Relaxed point defects in La2W3O12 (C2/c)

Each is one defect in a periodic cell, named by the atoms that it adds and removes. Nearby atoms may have rearranged, and its site needn't be the most stable one. Unless it was free, the lattice is the bulk crystal's, which may come from another functional.

One O vacancy (La12O71W18, charge +2), loosely relaxed in r2SCAN:
101
Lattice="0 11.8458 0 -0.0532 5.9229 -11.0504 -11.8534 5.9229 -0.0024" pbc="T T T"
O -4.696 8.396 -10.695
O -0.784 14.163 -10.684
W -3.011 7.71 -10.566
W -6.942 13.605 -10.559
O -8.684 14.201 -10.634
O -5.275 17.436 -10.562
W -10.879 19.509 -10.589
O -9.276 11.403 -10.387
O -1.369 11.394 -10.41
O -5.211 14.398 -10.26
O -9.162 20.28 -10.307
O -1.319 8.58 -10.205
La -10.829 13.313 -9.976
La -6.905 19.316 -10.011
O -4.5 11.408 -9.887
La -2.988 13.425 -9.946
O -8.488 17.331 -9.808
O -0.635 17.327 -9.808
O -3.055 6.888 -9
O -6.905 12.753 -8.988
O -10.92 18.713 -8.99
O -6.401 9.534 -8.724
O -10.393 15.396 -8.735
O -2.441 15.359 -8.58
W -5.019 10.553 -8.361
W -8.971 16.371 -8.35
W -1.051 16.409 -8.297
O -7.601 15.302 -8.041
O -3.693 9.469 -7.937
O -11.516 21.314 -7.941
O -3.064 12.729 -7.646
O -10.967 12.795 -7.621
O -6.847 18.799 -7.625
O -1.505 5.482 -6.8
O -5.48 11.428 -6.831
O -9.364 17.281 -6.833
La -3.118 7.466 -6.58
La -7.078 13.365 -6.615
La -10.957 19.228 -6.628
O -4.779 14.36 -6.37
O -8.695 8.429 -6.33
O -0.858 8.453 -6.314
O -8.643 11.403 -6.21
O -0.741 11.378 -6.166
O -4.664 17.331 -6.218
W -3.074 13.578 -6.07
W -6.984 7.671 -5.997
W -11.012 13.588 -6.015
O -9.282 14.228 -5.955
O -1.313 14.163 -6.005
O -5.232 8.261 -5.767
O -10.626 9.443 -5.163
W -8.897 10.112 -5.058
O -6.695 15.414 -5.149
W -4.95 16.03 -5.082
O -2.761 9.467 -5.02
W -1.021 10.119 -4.983
O -7.31 6.36 -4.886
O -11.306 12.295 -4.856
O -3.346 12.322 -4.885
O -3.214 15.263 -4.806
La -0.924 4.303 -4.654
O -7.178 9.368 -4.746
O -11.178 15.246 -4.693
La -4.932 10.438 -4.593
La -8.902 16.288 -4.477
O -6.535 12.37 -4.285
O -10.516 18.295 -4.258
O -2.521 6.446 -4.223
O -4.958 4.965 -3.48
O -8.973 10.912 -3.463
O -1.054 10.955 -3.405
O -8.386 14.321 -3.092
O -0.407 2.572 -3.025
W -10.894 7.387 -2.758
W -6.97 13.308 -2.798
W -2.096 6.751 -2.533
O -1.3 8.299 -2.452
O -9.457 8.347 -2.43
O -5.563 14.312 -2.448
O -4.863 10.583 -2.214
O -1.014 5.288 -2.139
O -8.946 16.881 -2.102
O -3.454 6.66 -1.396
O -11.332 6.465 -1.259
O -7.341 12.33 -1.322
La -5.092 4.509 -1.134
La -8.914 10.377 -1.1
La -1.059 10.403 -1.063
O -2.688 3.472 -0.976
O -10.679 15.286 -0.786
O -6.613 6.435 -0.706
O -6.715 9.368 -0.746
O -10.564 12.291 -0.693
O -2.635 12.393 -0.699
O -11.193 9.501 -0.534
W -4.956 10.088 -0.495
O -7.215 15.439 -0.462
W -8.959 16.059 -0.521
W -1.05 4.144 -0.44
O -3.199 9.54 -0.337

One O vacancy (La12O71W18, charge +1, atomic moments summing to 0.9 μB), loosely relaxed in r2SCAN:
101
Lattice="0 11.8458 0 -0.0532 5.9229 -11.0504 -11.8534 5.9229 -0.0024" pbc="T T T"
O -4.726 8.362 -10.671
O -0.766 14.204 -10.663
W -3.006 7.721 -10.581
W -6.944 13.59 -10.558
O -8.684 14.191 -10.637
O -5.288 17.414 -10.558
W -10.876 19.517 -10.583
O -9.279 11.41 -10.404
O -1.448 11.445 -10.4
O -9.159 20.288 -10.298
O -1.307 8.556 -10.179
O -5.22 14.39 -10.25
La -10.875 13.359 -10.025
La -2.975 13.396 -9.963
La -6.904 19.309 -10.014
O -4.532 11.406 -9.862
O -8.489 17.33 -9.812
O -0.625 17.319 -9.815
O -3.038 6.923 -8.978
O -6.917 12.751 -8.977
O -10.911 18.72 -8.982
O -6.431 9.523 -8.694
O -10.388 15.41 -8.729
O -2.439 15.358 -8.588
W -5.048 10.548 -8.343
W -8.967 16.382 -8.346
W -1.048 16.405 -8.306
O -7.595 15.316 -8.035
O -3.717 9.481 -7.908
O -11.511 21.31 -7.944
O -3.066 12.738 -7.638
O -10.954 12.816 -7.641
O -6.853 18.787 -7.619
O -1.493 5.48 -6.809
O -5.497 11.434 -6.814
O -9.364 17.294 -6.829
La -3.107 7.459 -6.593
La -7.079 13.375 -6.615
La -10.965 19.237 -6.625
O -4.783 14.366 -6.364
O -8.695 8.431 -6.329
O -0.854 8.458 -6.318
O -8.637 11.407 -6.211
O -0.741 11.379 -6.174
O -4.667 17.336 -6.212
W -3.075 13.585 -6.066
W -6.985 7.671 -5.997
W -11.004 13.599 -6.035
O -9.274 14.244 -5.963
O -1.317 14.171 -6.001
O -5.235 8.259 -5.767
O -10.624 9.458 -5.17
W -8.896 10.119 -5.056
O -6.697 15.421 -5.146
W -4.951 16.036 -5.073
O -2.758 9.474 -5.025
W -1.019 10.124 -4.985
O -7.31 6.365 -4.878
O -11.283 12.3 -4.882
O -3.351 12.327 -4.88
O -3.217 15.269 -4.803
O -7.177 9.371 -4.747
O -11.174 15.253 -4.697
La -0.928 4.33 -4.634
La -4.927 10.436 -4.592
La -8.901 16.292 -4.474
O -2.471 6.432 -4.259
O -6.532 12.364 -4.283
O -10.515 18.287 -4.272
O -4.961 4.966 -3.472
O -8.971 10.924 -3.465
O -1.055 10.973 -3.416
O -0.404 2.551 -3.082
O -8.383 14.316 -3.099
W -10.885 7.391 -2.777
W -6.971 13.3 -2.794
W -2.103 6.76 -2.544
O -9.425 8.337 -2.489
O -1.346 8.345 -2.449
O -5.56 14.299 -2.447
O -4.868 10.572 -2.217
O -1.035 5.309 -2.136
O -8.928 16.879 -2.113
O -3.439 6.63 -1.362
O -11.32 6.451 -1.29
O -7.35 12.325 -1.32
La -5.02 4.476 -1.107
La -8.955 10.347 -1.099
La -1.062 10.402 -1.069
O -2.721 3.433 -0.889
O -6.717 9.344 -0.758
O -10.662 15.28 -0.805
O -6.6 6.415 -0.694
O -10.569 12.293 -0.682
O -2.626 12.37 -0.686
O -11.155 9.428 -0.604
W -4.964 10.07 -0.495
O -7.204 15.438 -0.459
W -8.947 16.061 -0.527
W -1.024 4.171 -0.398
O -3.208 9.525 -0.337

One La vacancy (La11O72W18, charge -3), loosely relaxed in r2SCAN:
101
Lattice="0 11.8458 0 -0.0532 5.9229 -11.0504 -11.8534 5.9229 -0.0024" pbc="T T T"
O -4.716 8.34 -10.685
W -2.95 7.756 -10.607
O -1.436 11.491 -10.5
W -6.872 13.549 -10.468
O -0.743 14.227 -10.53
O -8.475 14.335 -10.502
W -10.848 19.544 -10.482
O -9.002 11.381 -10.431
O -5.351 17.316 -10.433
O -1.409 8.725 -10.319
O -5.226 14.433 -10.156
O -9.134 20.308 -10.183
La -2.981 13.358 -10
La -6.868 19.275 -10.002
O -4.53 11.384 -9.83
O -0.868 17.104 -9.785
O -8.44 17.309 -9.774
O -3.051 6.968 -9.002
O -6.823 12.658 -8.897
O -10.866 18.663 -8.919
O -6.41 9.492 -8.659
O -10.325 15.447 -8.611
O -2.483 15.164 -8.4
W -5.039 10.54 -8.299
W -1.069 16.246 -8.26
W -8.92 16.38 -8.269
O -11.444 21.226 -7.959
O -3.691 9.477 -7.936
O -7.549 15.309 -7.893
O -3.077 12.628 -7.644
O -6.907 18.734 -7.608
O -10.853 12.581 -7.469
O -1.48 5.424 -6.816
O -5.472 11.359 -6.727
O -9.328 17.314 -6.745
La -3.03 7.433 -6.642
La -7.065 13.327 -6.587
La -10.931 19.255 -6.575
O -4.766 14.359 -6.39
O -8.664 8.44 -6.279
O -0.761 8.419 -6.335
O -0.644 11.406 -6.187
O -4.665 17.307 -6.242
O -8.583 11.366 -6.077
W -3.055 13.571 -6.12
W -6.966 7.644 -5.991
W -10.938 13.499 -6.019
O -1.308 14.166 -5.999
O -5.23 8.257 -5.882
O -9.216 14.198 -5.901
O -2.712 9.506 -5.261
W -0.966 10.104 -5.05
O -6.65 15.392 -5.091
W -4.917 16.033 -5.065
O -10.581 9.453 -5.038
O -7.246 6.341 -4.853
W -8.847 10.081 -4.922
O -3.347 12.353 -4.898
O -11.253 12.294 -4.754
O -3.21 15.257 -4.807
O -7.134 9.293 -4.65
O -11.144 15.281 -4.652
La -0.954 4.454 -4.487
La -4.836 10.326 -4.458
La -8.884 16.253 -4.462
O -2.502 6.424 -4.384
O -10.476 18.304 -4.264
O -6.498 12.275 -4.242
O -4.903 5.015 -3.479
O -1.194 10.867 -3.458
O -8.891 10.88 -3.33
O -0.452 2.514 -3.068
O -4.126 8.328 -3.13
O -8.34 14.214 -3.123
W -10.901 7.383 -2.757
W -6.926 13.222 -2.761
W -2.832 7.188 -2.746
O -5.528 14.266 -2.498
O -1.468 8.225 -2.341
O -9.448 8.32 -2.345
O -1.36 5.269 -2.233
O -4.828 10.944 -2.123
O -8.841 16.799 -2.14
O -11.349 18.133 -1.448
O -7.328 12.291 -1.258
O -3.528 6.449 -1.222
O -2.828 3.419 -1.054
La -5.04 4.439 -1.097
La -1.037 10.381 -1.039
O -6.572 9.257 -0.941
La -8.973 10.269 -0.927
O -11.312 9.749 -0.79
W -1.17 4.311 -0.658
O -6.563 6.403 -0.663
O -2.563 12.371 -0.687
O -10.648 15.306 -0.706
O -10.499 12.383 -0.629
W -4.967 10.114 -0.541
O -7.175 15.289 -0.495
W -8.887 16.026 -0.514
O -3.234 9.49 -0.376

One La vacancy (La11O72W18, charge -2, atomic moments summing to 0.8 μB), loosely relaxed in r2SCAN:
101
Lattice="0 11.8458 0 -0.0532 5.9229 -11.0504 -11.8534 5.9229 -0.0024" pbc="T T T"
O -4.74 8.291 -10.722
W -3.062 7.619 -10.557
O -0.766 14.226 -10.558
O -1.366 11.526 -10.504
W -6.89 13.545 -10.453
O -8.486 14.331 -10.499
W -10.871 19.545 -10.501
O -9.043 11.413 -10.44
O -5.342 17.34 -10.427
O -1.601 8.781 -10.347
O -5.239 14.426 -10.174
O -9.158 20.316 -10.192
La -2.99 13.374 -9.994
La -6.952 19.259 -9.982
O -4.522 11.358 -9.828
O -0.844 17.142 -9.81
O -8.465 17.295 -9.775
O -3.056 6.84 -8.972
O -6.838 12.656 -8.892
O -10.886 18.672 -8.939
O -6.382 9.455 -8.666
O -10.333 15.411 -8.616
O -2.467 15.197 -8.443
W -5.009 10.496 -8.298
W -1.055 16.274 -8.289
W -8.935 16.35 -8.272
O -3.659 9.417 -7.973
O -11.445 21.237 -7.985
O -7.551 15.295 -7.893
O -3.06 12.664 -7.648
O -6.913 18.722 -7.609
O -10.843 12.62 -7.496
O -1.468 5.433 -6.828
O -9.347 17.294 -6.758
O -5.438 11.337 -6.744
La -3.023 7.429 -6.581
La -7.051 13.331 -6.574
La -10.923 19.253 -6.586
O -4.753 14.368 -6.373
O -8.655 8.44 -6.288
O -0.764 8.422 -6.323
O -0.647 11.413 -6.189
O -4.652 17.313 -6.215
O -8.563 11.365 -6.093
W -3.04 13.579 -6.11
W -6.958 7.642 -5.993
W -10.925 13.508 -6.033
O -1.289 14.175 -5.997
O -5.223 8.261 -5.898
O -9.201 14.195 -5.894
O -2.717 9.508 -5.255
O -10.568 9.448 -5.05
W -0.963 10.106 -5.057
O -6.637 15.402 -5.08
W -4.905 16.031 -5.048
O -7.239 6.344 -4.851
W -8.834 10.08 -4.94
O -3.334 12.353 -4.902
O -11.239 12.285 -4.788
O -3.192 15.257 -4.791
O -7.122 9.292 -4.662
O -11.137 15.299 -4.656
La -0.924 4.438 -4.548
La -4.836 10.337 -4.458
La -8.885 16.263 -4.464
O -2.501 6.412 -4.356
O -10.469 18.316 -4.265
O -6.475 12.299 -4.238
O -4.883 5.005 -3.45
O -1.191 10.861 -3.46
O -8.874 10.878 -3.346
O -4.17 8.329 -3.13
O -8.32 14.227 -3.115
O -0.432 2.545 -3.046
W -10.894 7.387 -2.752
W -6.911 13.236 -2.752
W -2.87 7.204 -2.749
O -5.519 14.285 -2.458
O -1.5 8.229 -2.344
O -9.449 8.326 -2.327
O -1.284 5.256 -2.244
O -4.852 10.943 -2.117
O -8.84 16.803 -2.136
O -11.357 18.152 -1.435
O -7.327 12.304 -1.252
O -3.515 6.415 -1.224
La -5.119 4.492 -1.094
La -1.028 10.362 -1.06
O -2.729 3.401 -1.004
La -8.928 10.286 -0.95
O -6.599 9.287 -0.924
W -1.075 4.375 -0.671
O -6.583 6.407 -0.663
O -11.267 9.711 -0.66
O -2.638 12.322 -0.701
O -10.667 15.312 -0.709
O -10.515 12.381 -0.649
W -4.979 10.122 -0.533
O -7.186 15.322 -0.457
W -8.908 16.045 -0.506
O -3.249 9.494 -0.38

One interstitial O atom (La12O73W18, charge -2), loosely relaxed in r2SCAN:
103
Lattice="0 11.8458 0 -0.0532 5.9229 -11.0504 -11.8534 5.9229 -0.0024" pbc="T T T"
O -0.736 14.223 -10.774
O -8.594 14.04 -10.694
O -4.638 8.336 -10.578
W -10.862 19.537 -10.612
W -2.916 7.681 -10.51
O -1.332 11.384 -10.534
W -6.845 13.544 -10.538
O -9.265 11.403 -10.433
O -5.25 17.355 -10.366
O -9.153 20.302 -10.291
O -1.315 8.59 -10.21
O -5.149 14.388 -10.213
La -2.867 13.404 -9.999
O -0.464 5.528 -9.908
La -10.879 13.531 -9.888
O -10.244 15.922 -9.887
La -6.887 19.274 -9.935
O -4.453 11.389 -9.805
O -8.26 17.372 -9.544
O -2.935 6.816 -8.953
O -6.838 12.68 -8.966
O -10.988 18.821 -8.983
O -6.415 9.544 -8.687
O -2.11 15.472 -8.742
W -9.169 16.239 -8.397
W -4.997 10.512 -8.311
W -0.824 16.6 -8.273
O -7.792 15.164 -8.034
O -3.679 9.399 -7.949
O -10.449 14.813 -7.793
O -11.362 21.43 -7.844
O -11.229 12.419 -7.699
O -3.016 12.855 -7.656
O -6.837 18.865 -7.541
O -9.52 17.246 -6.909
O -1.627 5.438 -6.764
O -5.394 11.382 -6.764
La -3.111 7.424 -6.569
La -7.046 13.302 -6.584
La -10.947 19.305 -6.587
O -0.891 8.42 -6.351
W -10.945 13.589 -6.255
O -4.773 14.372 -6.345
O -8.697 8.417 -6.191
O -0.718 11.433 -6.229
O -4.724 17.318 -6.191
O -8.52 11.266 -6.127
W -3.037 13.621 -6.034
O -1.304 14.229 -5.977
W -6.996 7.67 -5.899
O -5.253 8.298 -5.755
O -9.176 13.907 -5.775
O -2.746 9.537 -5.166
W -0.979 10.093 -5.125
O -6.713 15.379 -5.146
W -4.977 16.017 -5.051
O -10.594 9.526 -5.004
O -11.332 12.363 -5.018
O -7.304 6.29 -4.85
O -3.304 12.329 -4.882
O -11.091 15.26 -4.921
W -8.862 10.131 -4.842
O -3.242 15.273 -4.764
La -0.956 4.524 -4.573
O -7.174 9.302 -4.543
La -8.913 16.215 -4.5
La -4.89 10.369 -4.434
O -2.636 6.45 -4.296
O -6.496 12.322 -4.247
O -10.463 18.332 -4.24
O -0.969 10.807 -3.485
O -5.008 4.933 -3.434
O -0.511 2.469 -3.25
O -8.88 11.111 -3.349
O -4.297 8.413 -3.01
O -8.338 14.27 -3.023
W -10.887 7.518 -2.808
W -2.942 7.319 -2.732
W -6.985 13.182 -2.719
O -9.425 8.531 -2.591
O -1.533 8.316 -2.403
O -5.589 14.199 -2.366
O -1.166 5.207 -2.25
O -4.962 10.958 -2.067
O -8.82 16.848 -2.143
O -11.255 6.501 -1.37
O -3.442 6.418 -1.233
O -7.385 12.3 -1.182
La -5.004 4.408 -1.066
La -0.996 10.421 -1.075
O -2.745 3.372 -0.981
O -11.362 9.317 -0.936
La -8.992 10.333 -0.888
O -10.609 15.273 -0.867
W -1.114 4.239 -0.741
O -6.473 6.388 -0.689
O -6.663 9.344 -0.727
O -10.524 12.29 -0.678
O -2.564 12.36 -0.665
W -4.956 10.141 -0.474
W -8.901 16.061 -0.54
O -3.213 9.536 -0.42
O -7.165 15.443 -0.389

One interstitial O atom (La12O73W18, charge -1, atomic moments summing to 0.9 μB), loosely relaxed in r2SCAN:
103
Lattice="0 11.8458 0 -0.0532 5.9229 -11.0504 -11.8534 5.9229 -0.0024" pbc="T T T"
O -8.632 14.141 -10.662
O -0.742 14.218 -10.746
O -4.646 8.327 -10.595
W -10.869 19.533 -10.59
W -2.921 7.672 -10.531
O -1.353 11.372 -10.51
W -6.875 13.579 -10.549
O -9.271 11.413 -10.429
O -5.26 17.353 -10.374
O -9.149 20.293 -10.291
O -1.285 8.541 -10.243
O -5.165 14.377 -10.245
La -10.867 13.441 -9.971
La -2.886 13.389 -10.005
La -6.881 19.279 -9.962
O -0.49 17.347 -9.899
O -4.484 11.391 -9.805
O -8.345 17.331 -9.684
O -10.434 15.954 -9.622
O -2.93 6.813 -8.967
O -6.895 12.733 -8.972
O -10.973 18.85 -8.947
O -6.411 9.515 -8.683
O -2.175 15.449 -8.715
W -4.988 10.483 -8.318
W -9.054 16.289 -8.347
W -0.882 16.568 -8.278
O -3.65 9.387 -7.973
O -7.632 15.282 -8.001
O -10.259 14.796 -7.874
O -11.401 21.427 -7.845
O -11.197 12.437 -7.688
O -3.001 12.854 -7.654
O -6.902 18.836 -7.565
O -9.419 17.277 -6.879
O -1.611 5.452 -6.758
O -5.39 11.375 -6.79
La -3.112 7.42 -6.583
La -7.026 13.305 -6.595
La -10.955 19.332 -6.571
O -0.848 8.449 -6.435
O -4.772 14.365 -6.34
O -8.711 8.427 -6.184
O -0.7 11.446 -6.224
W -10.985 13.544 -6.231
O -4.721 17.317 -6.193
O -8.528 11.286 -6.109
W -3.037 13.615 -6.034
O -1.304 14.233 -5.954
W -7.003 7.668 -5.924
O -9.206 13.947 -5.873
O -5.261 8.299 -5.817
O -2.713 9.502 -5.168
W -0.963 10.109 -5.118
O -6.714 15.378 -5.141
O -10.601 9.556 -5.003
O -11.342 12.382 -4.964
W -4.979 16.019 -5.049
O -7.295 6.305 -4.852
O -3.299 12.313 -4.891
O -11.097 15.258 -4.913
W -8.854 10.128 -4.844
O -3.247 15.268 -4.754
O -7.162 9.303 -4.567
La -0.985 4.496 -4.54
La -4.88 10.363 -4.451
La -8.898 16.224 -4.482
O -2.621 6.444 -4.289
O -6.473 12.315 -4.266
O -10.468 18.319 -4.228
O -0.978 10.831 -3.486
O -5.01 4.944 -3.437
O -8.849 11.098 -3.335
O -0.488 2.471 -3.2
O -8.36 14.236 -3.087
O -4.315 8.415 -3.032
W -10.868 7.503 -2.793
W -2.954 7.331 -2.742
W -6.989 13.178 -2.748
O -9.409 8.52 -2.609
O -1.54 8.322 -2.403
O -5.619 14.224 -2.388
O -1.123 5.158 -2.215
O -4.964 10.957 -2.079
O -8.827 16.821 -2.133
O -11.228 6.502 -1.334
O -3.444 6.419 -1.25
O -7.391 12.313 -1.201
La -5.006 4.417 -1.072
La -1.013 10.401 -1.083
O -2.737 3.379 -0.953
O -11.288 9.333 -0.855
La -8.993 10.352 -0.937
O -10.615 15.263 -0.848
W -1.086 4.216 -0.693
O -6.528 6.404 -0.683
O -6.681 9.364 -0.74
O -2.582 12.345 -0.68
O -10.549 12.254 -0.625
W -4.962 10.143 -0.488
W -8.906 16.052 -0.522
O -3.219 9.533 -0.424
O -7.168 15.444 -0.38

One interstitial La atom (La13O72W18, charge +3), loosely relaxed in r2SCAN:
103
Lattice="0 11.8458 0 -0.0532 5.9229 -11.0504 -11.8534 5.9229 -0.0024" pbc="T T T"
O -4.628 8.468 -10.563
W -7.006 13.636 -10.559
O -8.761 14.268 -10.615
O -1.523 11.408 -10.478
O -0.836 14.245 -10.519
W -2.96 7.731 -10.404
O -9.342 11.396 -10.365
O -5.357 17.423 -10.422
W -10.983 19.478 -10.367
O -5.299 14.436 -10.263
La -3.097 13.462 -10.058
O -9.287 20.218 -10.054
La -10.872 13.309 -10.041
La -6.912 19.29 -9.958
O -1.394 8.686 -9.938
O -4.593 11.388 -9.78
O -0.691 17.269 -9.751
O -8.581 17.352 -9.736
O -7.005 12.807 -8.988
O -3.119 6.835 -8.881
O -11.228 18.488 -8.827
O -10.569 15.495 -8.659
O -6.246 9.361 -8.509
O -2.48 15.265 -8.484
W -4.891 10.447 -8.275
La -1.026 10.55 -8.288
W -1.027 16.267 -8.288
W -9.014 16.369 -8.301
O -7.658 15.285 -8.066
O -11.428 21.188 -8.093
O -3.337 9.572 -7.919
O -2.676 12.564 -7.752
O -10.786 12.756 -7.699
O -6.904 18.729 -7.592
O -1.363 5.424 -6.826
O -5.326 11.428 -6.84
O -9.316 17.309 -6.796
O -0.659 8.685 -6.639
La -6.992 13.366 -6.62
La -3.035 7.385 -6.538
O -4.619 14.298 -6.527
La -10.809 19.385 -6.521
O -8.608 8.515 -6.316
O -8.55 11.499 -6.154
W -2.924 13.556 -6.214
W -10.946 13.653 -6.177
O -4.564 17.318 -6.21
O -0.529 11.408 -6.097
O -1.218 14.246 -6.059
W -6.901 7.713 -6.02
O -5.146 8.343 -5.964
O -9.279 14.393 -6.02
O -6.58 15.374 -5.241
O -10.536 9.588 -5.129
W -4.838 15.99 -5.1
O -2.513 9.435 -4.974
W -8.787 10.186 -5.022
O -3.173 12.303 -5.026
O -11.324 12.43 -4.985
O -7.2 6.437 -4.858
W -0.891 10.232 -4.773
O -3.153 15.193 -4.836
O -7.069 9.411 -4.744
La -0.914 4.468 -4.539
O -11.224 15.2 -4.516
La -4.838 10.398 -4.449
La -8.745 16.308 -4.436
O -2.53 6.439 -4.295
O -6.393 12.333 -4.28
O -10.405 18.251 -4.225
O -4.936 4.891 -3.489
O -8.841 10.971 -3.417
O -1.028 11.191 -3.302
O -8.273 14.237 -3.222
O -0.403 2.492 -3.147
O -4.341 8.37 -3.117
W -2.95 7.349 -2.776
W -10.901 7.351 -2.753
W -6.931 13.191 -2.766
O -9.509 8.37 -2.414
O -1.595 8.413 -2.381
O -5.593 14.244 -2.311
O -0.979 5.27 -2.225
O -5.009 10.969 -2.108
O -8.913 16.731 -2.036
O -3.449 6.407 -1.302
O -11.321 6.439 -1.235
O -7.46 12.333 -1.248
La -5.11 4.463 -1.091
La -9.017 10.397 -1.078
O -2.631 3.357 -1.01
La -1.086 10.392 -0.99
W -1.109 4.309 -0.753
O -6.785 9.413 -0.782
O -6.655 6.437 -0.672
O -10.701 15.194 -0.689
O -11.342 9.435 -0.557
W -5.065 10.186 -0.503
O -10.682 12.3 -0.503
O -2.526 12.431 -0.545
O -3.316 9.589 -0.395
W -9.015 15.989 -0.423
O -7.273 15.376 -0.28

One interstitial La atom (La13O72W18, charge +2, atomic moments summing to 0.9 μB), loosely relaxed in r2SCAN:
103
Lattice="0 11.8458 0 -0.0532 5.9229 -11.0504 -11.8534 5.9229 -0.0024" pbc="T T T"
O -4.642 8.457 -10.571
W -7.003 13.638 -10.556
O -8.758 14.269 -10.612
O -1.53 11.409 -10.47
O -0.844 14.257 -10.502
W -2.964 7.736 -10.412
O -9.344 11.401 -10.364
O -5.358 17.42 -10.42
W -10.984 19.477 -10.381
O -5.297 14.439 -10.257
O -9.276 20.225 -10.071
La -10.878 13.316 -10.039
La -3.081 13.457 -10.04
La -6.921 19.297 -9.965
O -1.392 8.678 -9.944
O -4.597 11.389 -9.785
O -0.689 17.28 -9.747
O -8.574 17.353 -9.738
O -7.003 12.811 -8.982
O -3.125 6.847 -8.883
O -11.236 18.476 -8.827
O -10.559 15.491 -8.653
O -6.25 9.366 -8.516
O -2.486 15.282 -8.487
W -4.894 10.453 -8.277
La -1.028 10.57 -8.285
W -1.026 16.271 -8.288
W -9.012 16.375 -8.299
O -7.654 15.291 -8.062
O -11.421 21.202 -8.092
O -3.348 9.568 -7.928
O -2.67 12.554 -7.756
O -10.78 12.764 -7.697
O -6.907 18.731 -7.597
O -1.364 5.436 -6.83
O -5.336 11.427 -6.837
O -9.315 17.31 -6.792
O -0.661 8.676 -6.638
La -6.984 13.374 -6.61
La -3.031 7.393 -6.536
O -4.63 14.303 -6.507
La -10.827 19.378 -6.535
O -8.611 8.516 -6.32
O -8.548 11.496 -6.155
W -2.921 13.554 -6.197
W -10.941 13.659 -6.17
O -4.561 17.323 -6.211
O -0.522 11.411 -6.108
O -1.208 14.262 -6.074
W -6.906 7.714 -6.023
O -5.152 8.344 -5.969
O -9.263 14.38 -6.017
O -6.593 15.381 -5.23
O -10.537 9.584 -5.123
W -4.844 15.988 -5.107
O -2.537 9.445 -4.99
W -8.789 10.183 -5.023
O -3.19 12.288 -5.017
O -11.32 12.431 -4.983
O -7.205 6.438 -4.86
W -0.894 10.222 -4.781
O -3.155 15.196 -4.831
O -7.071 9.407 -4.743
La -0.919 4.461 -4.542
La -4.825 10.399 -4.451
O -11.192 15.217 -4.543
La -8.761 16.302 -4.428
O -2.53 6.437 -4.299
O -6.396 12.328 -4.283
O -10.408 18.255 -4.226
O -4.938 4.885 -3.484
O -8.839 10.97 -3.415
O -1.02 11.166 -3.282
O -8.274 14.226 -3.216
O -0.41 2.488 -3.138
O -4.338 8.366 -3.114
W -10.906 7.347 -2.752
W -2.946 7.344 -2.776
W -6.93 13.182 -2.765
O -9.512 8.368 -2.416
O -1.587 8.407 -2.388
O -5.59 14.232 -2.316
O -0.985 5.25 -2.239
O -5.011 10.967 -2.109
O -8.911 16.728 -2.041
O -3.445 6.409 -1.299
O -11.318 6.438 -1.23
O -7.456 12.328 -1.244
La -5.099 4.459 -1.101
La -9.026 10.399 -1.074
O -2.655 3.37 -0.992
La -1.08 10.383 -0.988
O -6.782 9.408 -0.783
W -1.107 4.302 -0.746
O -6.651 6.439 -0.669
O -10.698 15.197 -0.693
O -11.323 9.441 -0.546
W -5.063 10.183 -0.501
O -10.666 12.289 -0.511
O -2.53 12.43 -0.548
O -3.315 9.584 -0.4
W -9.009 15.989 -0.418
O -7.261 15.382 -0.29

One interstitial W atom (La12O72W19, charge +6), loosely relaxed in r2SCAN:
103
Lattice="0 11.8458 0 -0.0532 5.9229 -11.0504 -11.8534 5.9229 -0.0024" pbc="T T T"
O -4.541 8.382 -10.847
O -8.72 14.22 -10.701
W -6.95 13.628 -10.598
W -2.896 7.768 -10.475
O -0.751 14.137 -10.458
W -10.919 19.383 -10.5
O -5.296 17.37 -10.407
O -9.13 20.011 -10.422
O -9.304 11.203 -10.347
O -5.243 14.428 -10.279
La -10.719 13.117 -10.063
La -3.061 13.491 -10
La -6.799 19.236 -9.992
O -1.226 11.123 -9.797
O -4.581 11.466 -9.778
O -8.517 17.279 -9.778
O -0.622 17.296 -9.769
O -1.242 8.51 -9.558
O -6.99 12.892 -8.982
O -3.223 6.957 -8.926
O -10.801 18.643 -8.869
O -5.751 9.257 -8.576
O -2.46 15.349 -8.575
O -10.957 15.752 -8.612
W -1.029 9.902 -8.29
W -1.025 16.331 -8.289
W -9.243 16.508 -8.342
W -4.675 10.572 -8.241
O -2.96 9.824 -7.975
O -8.182 15.182 -8.004
O -11.448 21.263 -8.013
O -3.097 12.742 -7.707
O -10.686 12.89 -7.658
O -6.921 18.806 -7.601
O -0.818 8.509 -7.026
O -1.426 5.449 -6.808
O -0.835 11.124 -6.791
O -5.384 11.356 -6.804
O -9.332 17.39 -6.797
La -7.105 13.317 -6.592
La -10.845 19.416 -6.579
La -3.189 7.191 -6.521
O -8.663 8.508 -6.307
O -8.606 11.447 -6.176
O -4.605 17.125 -6.234
W -2.984 13.465 -6.073
W -11.01 13.696 -6.105
O -4.777 14.083 -6.142
O -1.298 14.142 -6.111
W -6.959 7.704 -5.989
O -5.188 8.296 -5.886
O -9.362 14.297 -5.728
O -10.621 9.595 -5.153
O -6.685 15.387 -5.222
O -2.869 11.942 -5.107
O -2.576 9.29 -4.976
W -8.871 10.162 -5.022
W -1.253 10.458 -4.957
O -11.444 12.46 -4.972
W -4.911 15.877 -5.039
O -7.252 6.39 -4.87
O -11.596 15.368 -4.949
O -3.161 15.105 -4.781
O -7.154 9.362 -4.69
La -0.976 4.423 -4.514
La -4.99 10.293 -4.366
La -8.769 16.335 -4.406
O -6.484 12.294 -4.273
O -10.586 18.184 -4.319
O -2.55 6.397 -4.246
O -4.936 4.887 -3.48
O -8.929 10.983 -3.437
O -1.126 11.162 -3.36
O -0.461 2.439 -3.179
O -8.3 14.27 -3.103
O -4.32 8.336 -2.972
W -10.943 7.319 -2.818
W -6.927 13.215 -2.767
W -2.909 7.314 -2.712
O -9.529 8.337 -2.561
O -5.552 14.269 -2.432
O -1.537 8.356 -2.345
O -0.88 5.256 -2.163
O -4.922 10.979 -2.096
O -8.92 16.73 -2.05
O -11.302 6.398 -1.287
O -7.367 12.295 -1.26
O -3.275 6.337 -1.211
La -8.867 10.295 -1.168
La -5.091 4.487 -1.125
La -1.019 10.342 -1.01
O -6.7 9.365 -0.84
O -6.606 6.388 -0.663
O -10.69 15.097 -0.748
O -2.255 3.513 -0.598
W -0.753 4.532 -0.574
O -11.276 9.294 -0.555
O -2.41 12.457 -0.56
W -4.98 10.161 -0.51
W -8.945 15.876 -0.489
O -3.229 9.593 -0.376
O -10.975 11.945 -0.425
O -7.171 15.382 -0.312
